Relaxed structures: amorphous Hf45Ti30Al25 oxide

A learned potential made each cell by melting and quenching, and DFT then relaxed it at 0 K.

A cell of the glass, with its volume free (Al8Hf16O64Ti10), relaxed in r2SCAN+rVV10:
98
Lattice="10.3664 0 0 0 10.3664 0 0 0 10.3664" pbc="T T T"
Ti 6.633 6.413 0.052
O 9.351 2.058 0.24
O 6.974 0.667 0.344
Ti 2.743 9.835 0.259
O 3.555 3.293 0.536
O 4.292 0.797 0.597
Hf 7.709 3.314 0.575
Hf 9.773 7.836 0.625
O 6.331 8.125 0.769
O 10.272 5.971 0.893
O 1.261 8.911 1.04
Hf 3.388 5.262 1.117
Hf 0.829 2.539 1.194
Ti 8.78 0.644 1.409
O 7.386 5.163 1.363
O 5.814 3.268 1.592
O 5.227 6.119 1.638
Hf 5.685 9.892 1.568
O 1.758 4.244 1.899
O 3.632 9.147 1.862
O 9.79 3.7 2.227
O 7.899 2.092 2.309
O 8.278 7.416 2.348
O 10.355 0.894 2.375
O 2.42 6.533 2.42
Hf 4.191 2.347 2.468
Al 6.491 7.25 2.477
O 2.275 1.645 2.584
Ti 2.133 8.331 2.613
Hf 0.354 5.499 2.742
O 8.058 9.857 2.711
Al 5.981 4.709 2.761
O 0.198 7.772 2.945
O 5.565 0.898 3.029
O 4.116 4.446 3.082
O 5.752 8.642 3.218
Ti 8.974 8.583 3.652
Hf 8.694 3.052 3.874
O 6.31 6.195 3.929
Hf 1.151 0.876 4.204
O 6.836 3.821 4.164
O 2.04 9.332 4.174
O 9.275 5.114 4.363
Al 3.278 5.417 4.351
O 4.321 2.282 4.491
O 1.535 5.195 4.564
O 3.627 7.149 4.688
Ti 6.089 1.361 4.833
O 0.173 2.603 4.767
O 9.876 10.114 4.909
O 7.926 1.528 5.081
O 8.024 7.883 5.084
Hf 5.441 8.146 5.114
Hf 7.442 5.461 5.62
O 6.136 10.048 5.56
O 3.944 4.625 5.787
O 2.311 1.088 5.893
O 0.359 7.603 5.896
Hf 0.254 4.378 5.966
Hf 2.248 8.152 5.954
Hf 3.607 2.65 6.327
Ti 9.038 0.627 6.414
O 8.683 3.774 6.388
O 4.085 9.094 6.386
O 5.959 6.8 6.48
Al 9.142 7.93 6.537
O 5.468 1.761 6.618
O 1.759 3.39 6.915
Al 5.031 0.036 7.143
O 6.39 4.405 7.051
O 8.604 6.378 7.139
O 0.087 1.236 7.295
O 2.853 6.714 7.383
O 8.666 9.434 7.385
Hf 4.715 5.576 7.46
O 1.64 9.259 7.59
Ti 1.7 0.619 7.87
O 7.97 1.502 7.909
Al 7.623 3.368 7.894
O 0.395 5.183 7.865
O 3.683 1.075 8.085
O 3.843 3.754 8.26
O 6.059 9.907 8.484
Ti 1.867 4.333 8.601
Al 9.35 5.928 8.747
Al 2.028 7.357 8.87
Ti 7.687 0.024 9.013
O 0.261 7.411 9.125
O 8.452 4.378 9.186
O 6.437 2.942 9.327
O 5.333 5.87 9.344
Hf 4.608 2.293 9.544
O 3.173 8.546 9.547
O 1.124 3.276 9.695
O 1.674 0.745 9.8
O 2.472 5.81 9.762
O 8.246 6.987 9.759
O 8.997 9.677 10.333

A cell of the glass, with its volume free (Al10Hf15O67Ti11), relaxed in r2SCAN+rVV10:
103
Lattice="10.7433 0 0 0 10.7433 0 0 0 10.7433" pbc="T T T"
O 8.365 0.151 0.09
O 2.634 2.146 0.121
O 2.225 6.48 0.318
Hf 2.78 4.069 0.379
O 5.573 9.941 0.465
Al 5.712 4.495 0.661
Ti 6.417 0.934 0.939
Al 7.933 5.9 0.855
Ti 9.515 1.436 0.973
O 6.246 2.811 1.145
Al 10.193 4.624 1.197
O 9.953 8.716 1.19
O 0.334 0.433 1.306
O 4.222 5.241 1.381
O 7.549 7.538 1.362
O 1.971 8.721 1.495
O 1.091 4.198 1.589
O 4.655 7.93 1.629
O 9.356 3.17 1.79
Hf 3.866 9.836 1.849
O 4.829 0.95 1.949
O 6.958 4.929 1.996
Al 0.504 9.545 2.042
O 9.447 5.96 2.051
Hf 3.075 6.813 2.147
O 7.819 1.2 2.187
Al 9.089 7.689 2.391
O 3.305 3.173 2.489
Ti 6.327 8.238 2.72
Hf 7.532 3.168 2.752
O 8.078 8.922 3.337
O 2.811 0.224 3.389
O 5.27 9.662 3.408
Hf 1.733 3.747 3.561
O 1.906 5.811 3.615
Hf 4.265 1.862 3.664
O 3.059 8.245 3.655
O 0.161 10.054 3.681
O 10.242 7.632 3.798
O 0.532 2.131 3.884
O 6.145 7.028 3.947
O 6.012 2.765 4.14
Al 1.177 0.542 4.39
Al 0.322 6.219 4.409
O 8.515 2.654 4.597
O 10.689 4.458 4.604
Hf 9.316 9.382 4.896
Hf 3.731 9.514 4.939
O 2.877 2.653 4.971
O 7.757 5.048 5.227
Ti 10.142 2.771 5.364
O 4.751 0.645 5.487
O 5.251 4.869 5.614
O 7.801 10.536 5.674
O 2.179 0.035 5.784
O 10.436 0.865 5.79
Hf 6.786 6.681 5.849
Hf 6.941 3.426 5.859
O 8.475 7.796 5.862
O 5.527 8.833 5.935
O 0.563 6.633 6.1
Ti 6.207 10.588 6.394
O 3.178 8.381 6.585
O 10.47 9.109 6.675
O 1.002 3.121 6.812
Hf 2.653 1.718 6.876
Al 1.961 7.229 6.964
O 8.798 3.033 7.103
Ti 4.559 5.02 7.195
O 2.728 5.629 7.192
O 6.577 1.577 7.32
Al 10.727 10.714 7.313
O 5.337 6.708 7.435
O 3.898 3.238 7.469
Hf 9.701 7.255 7.479
O 7.893 6.242 7.638
Al 4.725 8.344 7.577
O 6.248 4.046 7.827
Ti 1.107 4.663 7.829
O 10.137 5.255 8.074
O 5.771 9.75 8.146
O 1.283 0.83 8.161
Ti 8.26 1.663 8.234
O 9.333 0.171 8.409
O 3.934 0.996 8.378
O 1.112 7.422 8.49
Ti 5.183 2.554 8.734
Hf 8.169 4.694 8.87
O 3.842 8.491 9.132
O 9.021 8.156 9.17
O 1.692 4.215 9.399
O 7.86 2.733 9.554
Ti 4.694 10.359 9.596
O 5.806 1.189 9.876
O 0.548 9.652 9.861
O 4.639 3.773 10.016
Hf 2.083 8.229 10.075
Hf 1.351 0.913 10.203
Ti 9.466 9.495 10.183
O 10.377 2.035 10.274
O 6.8 5.383 10.264
O 9.259 5.1 10.533
O 3.015 10.277 10.625

A cell of the glass, with its volume free (Al8Hf16O64Ti10), relaxed in r2SCAN+rVV10:
98
Lattice="10.4026 0 0 0 10.4026 0 0 0 10.4026" pbc="T T T"
O 5.217 6.934 0.128
Hf 1.599 2.005 0.405
O 7.544 2.933 0.446
O 5.314 3.972 0.715
Ti 3.538 7.78 0.655
O 6.433 0.22 0.752
O 9.578 5.561 0.797
O 3.109 5.985 0.771
O 9.883 8.325 0.769
Al 8.944 3.958 0.857
O 2.078 0.035 0.969
Hf 8.066 9.366 1.016
O 1.816 3.99 1.083
O 3.69 2.004 1.234
O 9.486 0.428 1.343
Al 6.266 6.074 1.331
Hf 1.133 5.926 1.434
Hf 5.945 2.004 1.594
O 1.822 7.877 1.691
O 7.158 7.641 1.824
Hf 3.636 4.219 1.872
O 4.222 8.976 2.019
Al 3.484 0.297 2.057
Hf 0.661 9.484 2.154
O 0.898 1.957 2.329
Al 9.448 1.751 2.511
O 4.863 5.804 2.539
O 9.247 3.535 2.561
O 7.396 5.316 2.616
O 7.586 1.819 2.887
O 5 0.708 2.992
O 8.821 9.054 2.98
O 10.282 6.435 3.187
O 2.353 5.674 3.324
Hf 8.388 7.036 3.33
O 5.617 3.34 3.371
O 2.387 0.075 3.485
Ti 7.563 3.699 3.504
O 3.082 3.059 3.666
Ti 5.129 9.42 3.905
O 9.984 0.971 4.032
Ti 4.134 6.441 4.098
O 5.515 7.629 4.205
O 0.696 8.759 4.188
Hf 1.472 1.896 4.338
Al 1.212 6.94 4.317
O 2.861 7.674 4.657
O 6.72 10.02 4.663
Hf 8.805 9.993 4.827
Ti 4.44 3.259 4.89
Al 2.265 9.413 5.024
O 8 4.201 5.133
O 8.387 7.779 5.184
O 4.532 5.062 5.428
O 4.128 9.758 5.424
O 0.499 3.26 5.526
O 1.542 0.509 5.819
O 8.086 1.39 5.825
Al 6.435 0.857 5.927
O 5.335 2.183 6.065
O 0.567 6.712 6.054
O 2.969 2.807 6.234
Hf 9.037 3.129 6.506
O 9.639 9.542 6.568
Ti 9.498 7.62 6.688
O 2.191 8.771 6.879
Ti 1.446 3.826 7.221
Al 4.484 5.384 7.238
O 2.596 5.334 7.325
O 6.002 10.267 7.284
O 10.137 1.666 7.492
O 4.536 7.187 7.495
Hf 4.155 9.222 7.525
O 10.267 4.404 7.688
Hf 0.886 10.293 7.659
O 6.211 5.384 7.829
Ti 3.766 2.23 7.873
O 8.418 6.774 7.867
O 3.114 0.471 8.118
Hf 1.851 7.069 8.104
O 8.001 3.009 8.262
O 4.497 3.888 8.277
O 0.128 8.212 8.333
O 2.171 2.82 8.71
Hf 6.33 7.136 8.875
O 5.458 1.821 9.147
Ti 6.34 0.216 9.176
Ti 9.336 1.721 9.206
Hf 6.372 3.86 9.242
O 5.327 9.078 9.219
O 8.17 0.33 9.267
O 2.932 8.234 9.346
O 0.537 0.692 9.495
O 0.963 6.297 9.713
Hf 9.395 6.978 9.728
O 7.758 8.3 9.727
O 7.264 5.617 10.154
O 10.114 2.924 10.393

A cell of the glass, with its volume free (Al8Hf15O64Ti11), relaxed in r2SCAN+rVV10:
98
Lattice="10.5628 0 0 0 10.5628 0 0 0 10.5628" pbc="T T T"
Hf 7.571 6.316 0.112
O 1.374 6.858 0.126
O 3.648 5.851 0.175
O 1.026 9.388 0.545
Al 8.784 3.121 0.906
O 6.233 4.929 0.91
O 3.621 8.624 0.91
O 8.91 4.905 1.114
Al 2.868 7.088 1.133
Al 8.544 9.214 1.236
O 2.583 0.837 1.313
Ti 5.484 9.185 1.294
Hf 0.54 0.599 1.457
O 8.616 7.471 1.529
O 7.15 10.176 1.516
O 10.259 2.538 1.744
O 4.446 3.322 1.706
O 7.447 2.493 1.945
Ti 9.731 6.175 2.306
O 9.613 10.092 2.289
O 5.095 0.115 2.447
O 5.716 7.779 2.383
Ti 6.102 3.785 2.46
O 0.806 5.06 2.522
Al 6.803 0.922 2.75
Hf 3.759 1.649 2.786
O 3.109 6.665 2.868
Al 0.632 3.398 2.983
O 0.342 7.43 3.125
O 2.228 2.825 3.405
O 0.87 0.496 3.521
Al 1.592 6.239 3.589
O 5.637 2.246 3.69
O 6.045 5.08 3.73
O 9.014 5.781 3.878
Hf 4.942 6.851 4.029
O 7.853 0.338 4.12
Ti 9.814 10.219 4.201
O 8.714 8.559 4.277
O 3.399 0.934 4.641
O 0.039 3.182 4.596
O 4.869 8.742 4.785
O 7.654 3.247 4.851
Ti 10.023 7.422 5.003
O 6.653 7.062 5.145
Hf 1.571 1.726 5.219
Hf 6.935 9.17 5.157
O 1.163 6.237 5.272
Hf 7.653 5.302 5.36
O 0.257 8.956 5.508
O 5.807 0.368 5.599
O 10.116 0.831 5.561
Ti 6.201 2.091 5.746
O 3.904 6.131 5.681
Hf 9.253 2.612 5.972
Hf 3.822 10.002 5.97
O 9.02 6.743 6.369
O 2.603 8.402 6.396
O 1.997 0.276 6.622
Al 2.301 6.678 6.585
O 6.261 4.596 6.682
O 1.956 2.952 6.761
O 8.937 4.38 6.843
O 7.465 9.145 6.99
O 7.615 2.004 7.067
Al 1.174 9.354 7.095
O 5.206 2.279 7.328
Ti 4.926 5.796 7.333
O 4.714 10.041 7.746
O 10.174 2.054 7.765
O 0.869 6.864 7.925
O 5.586 7.295 7.882
O 3.099 5.848 7.983
Hf 9.695 5.799 8.105
O 10.232 9.658 8.083
Hf 6.91 3.453 8.492
Hf 1.441 2.541 8.613
Hf 6.297 9.103 8.596
O 1.904 9.077 8.809
Hf 9.108 0.758 8.921
Ti 4.987 1.163 8.893
O 5.278 4.744 8.921
O 7.047 0.399 8.958
O 0.502 4.476 8.972
O 7.863 5.194 9.042
O 3.131 1.261 9.096
Ti 1.988 5.585 9.44
O 9.329 7.16 9.582
Ti 0.155 8.564 9.603
O 8.408 2.596 9.828
O 2.741 3.785 9.792
O 5.601 2.567 9.91
O 0.418 1.256 10.009
Hf 2.829 10.092 10.243
O 4.922 10.21 10.169
O 9.222 9.717 10.272
O 6.613 8.106 10.408
Ti 4.462 4.209 10.49

A cell of the glass, with its volume free (Al10Hf16O67Ti10), relaxed in r2SCAN+rVV10:
103
Lattice="10.5453 0 0 0 10.5453 0 0 0 10.5453" pbc="T T T"
O 2.15 8.534 0.173
Hf 3.971 9.518 0.167
Hf 8.975 3.278 0.34
O 5.416 7.969 0.316
O 9.281 8.083 0.279
Hf 1.554 1.103 0.425
O 7.081 2.503 0.436
O 4.526 2.53 0.503
O 5.689 5.089 0.633
O 9.798 5.048 0.767
O 10.294 1.909 1.071
Al 1.051 5.323 1.114
Ti 4.622 6.545 1.093
O 7.425 9.703 1.215
O 0.172 9.877 1.196
O 2.746 4.757 1.349
O 2.876 0.043 1.649
Ti 5.884 3.144 1.932
O 0.95 6.835 2.041
O 3.661 8.212 2.101
Hf 8.988 9.126 2.237
Hf 1.67 8.789 2.285
O 1.926 2.167 2.36
O 8.811 3.211 2.481
O 6.059 1.609 2.686
Ti 0.006 2.627 2.794
O 8.469 7.155 2.828
O 4.404 3.839 2.895
O 0.725 4.422 2.851
O 5.135 6.522 2.981
Ti 2.623 3.81 3.152
O 6.613 4.24 3.326
Al 2.966 0.847 3.38
Hf 10.248 6.431 3.635
O 0.033 8.49 3.642
O 8.496 10.442 3.648
O 4.444 10.39 3.736
O 1.675 10.312 3.831
O 6.461 8.696 4.022
Al 8.068 3.606 4.063
Hf 4.451 8.368 4.064
Hf 6.443 0.378 4.234
Ti 5.023 5.148 4.229
Al 7.427 7.245 4.266
O 10.47 1.844 4.364
O 3.051 2.275 4.537
O 2.891 5.036 4.501
O 2.365 7.996 4.523
O 9.207 4.861 4.568
O 7.782 2.031 4.77
O 6.629 5.939 5.129
Al 1.131 9.282 5.159
Ti 9.208 0.83 5.257
O 4.359 6.73 5.421
O 8.762 7.4 5.4
O 0.629 6.273 5.471
Al 2.456 6.471 5.531
O 5.456 1.313 5.757
O 5.089 4.039 5.883
O 10.097 9.743 5.954
O 4.846 9.171 6.136
O 7.549 10.254 6.12
Hf 3.766 2.556 6.408
Ti 9.63 5.459 6.402
Al 6.421 4.946 6.578
O 7.98 4.179 6.689
O 1.999 9.626 6.723
O 9.427 1.708 6.845
Hf 8.67 8.72 6.98
O 1.696 1.863 7.203
Hf 5.844 0.035 7.332
O 2.752 6.776 7.256
Hf 4.758 7.575 7.337
O 0.071 4.374 7.395
O 4.085 1.056 7.717
O 8.985 6.628 7.705
Ti 8.545 2.802 7.88
O 5.899 5.933 7.914
O 6.591 8.611 7.93
Ti 2.209 0.303 7.984
O 2.905 3.877 7.963
O 7.033 1.725 8.244
Al 1.131 3.204 8.309
O 0.245 7.959 8.803
O 3.804 8.629 8.784
O 8.757 9.597 8.882
O 5.423 3.663 9.007
Hf 2.125 7.295 9.09
O 9.948 2.706 9.162
O 0.734 0.154 9.272
O 8.099 4.392 9.351
Al 6.504 5.228 9.501
Hf 9.482 6.379 9.686
O 5.726 10.509 9.686
O 3.075 0.485 9.774
Ti 5.824 1.93 9.785
Hf 3.556 4.066 9.916
O 1.07 5.747 9.893
O 7.454 6.72 9.936
Al 10.291 9.339 9.861
O 1.821 2.915 10.018
O 3.695 6.136 9.963
Hf 7.241 8.745 10.043

A cell of the glass, with its volume free (Al8Hf16O66Ti11), relaxed in r2SCAN+rVV10:
101
Lattice="10.4768 0 0 0 10.4768 0 0 0 10.4768" pbc="T T T"
O 10.392 0.61 0.142
O 7.276 2.35 0.156
Ti 3.064 8.357 0.515
O 7.118 5.147 0.828
Hf 5.281 6.092 0.771
O 5.819 10.001 0.881
Ti 7.29 8.792 0.993
O 10.337 2.881 1.139
O 10.215 5.584 1.11
O 4.786 4.119 1.209
O 4.809 1.685 1.348
O 2.103 4.489 1.386
O 0.909 7.777 1.365
O 3.309 6.776 1.593
Al 0.427 1.192 1.749
Ti 3.281 2.965 1.655
Al 8.527 5.633 1.728
O 8.753 9.854 1.747
O 5.914 7.792 1.834
Hf 6.556 3.289 1.896
O 8.425 7.368 2.123
O 3.528 9.5 2.137
O 2.074 1.631 2.361
O 0.811 10.018 2.45
Hf 1.6 6.125 2.558
Ti 9.928 8.639 2.574
O 6.927 1.404 2.68
O 8.356 4.154 2.733
Al 9.871 3.304 2.813
Hf 5.387 10.419 2.792
O 5.666 5.661 2.975
O 9.738 1.573 3.106
Ti 2.441 10.319 3.292
Al 8.314 0.429 3.375
O 3.486 3.705 3.45
O 7.022 9.498 3.504
O 0.599 4.354 3.583
O 0.197 7.202 3.736
Hf 6.404 7.494 3.814
O 4.062 0.925 3.925
O 9.405 9.475 4.209
O 6.126 3.431 4.308
Ti 4.841 4.715 4.318
O 4.835 8.661 4.326
O 2.741 6.003 4.404
O 2.187 8.939 4.515
O 8.023 1.29 5.024
Hf 1.963 4.126 5.024
O 7.866 6.691 4.975
O 2.068 2.087 5.09
O 5.378 6.327 5.365
Hf 0.259 8.342 5.416
Ti 3.957 1.75 5.569
Hf 3.608 7.709 5.617
O 3.842 3.85 5.931
O 0.482 10.29 5.979
Hf 7.137 2.776 6.115
O 3.514 0.197 6.353
Hf 8.923 0.216 6.438
Ti 7.139 5.851 6.378
O 5.569 1.527 6.494
O 10.338 2.173 6.521
O 8.525 4.393 6.481
Ti 1.408 1.226 6.625
O 1.696 7.631 6.614
O 0.906 4.755 6.675
O 9.3 8.43 6.838
O 6.079 4.323 6.992
O 7.054 9.853 7.062
O 4.673 8.509 7.197
Al 5.228 10.24 7.182
Al 9.978 3.759 7.253
O 3.713 6.213 7.354
O 2.869 2.362 7.629
O 8.045 1.852 7.664
O 6.828 7.052 7.686
Hf 1.759 6.189 8.014
Hf 4.303 4.061 8.098
O 1.69 0.375 8.254
Al 5.015 7.106 8.34
O 9.563 10.43 8.371
Hf 8.012 8.683 8.472
O 4.796 0.171 8.897
O 10.062 3.134 8.922
O 2.523 4.637 9.052
O 0.134 5.675 9.147
Ti 3.155 1.279 9.17
O 4.805 2.526 9.308
O 5.168 5.528 9.284
O 1.684 7.688 9.518
Hf 0.694 9.656 9.484
Hf 8.857 1.558 9.564
O 7.48 10.404 9.724
O 9.612 8.261 9.795
O 4.392 7.808 9.939
O 7.057 7.758 10.036
Ti 5.866 1.042 10.222
Hf 0.901 4.02 10.272
O 2.344 2.403 10.389
Al 0.127 6.949 10.402
O 2.506 10.049 10.366
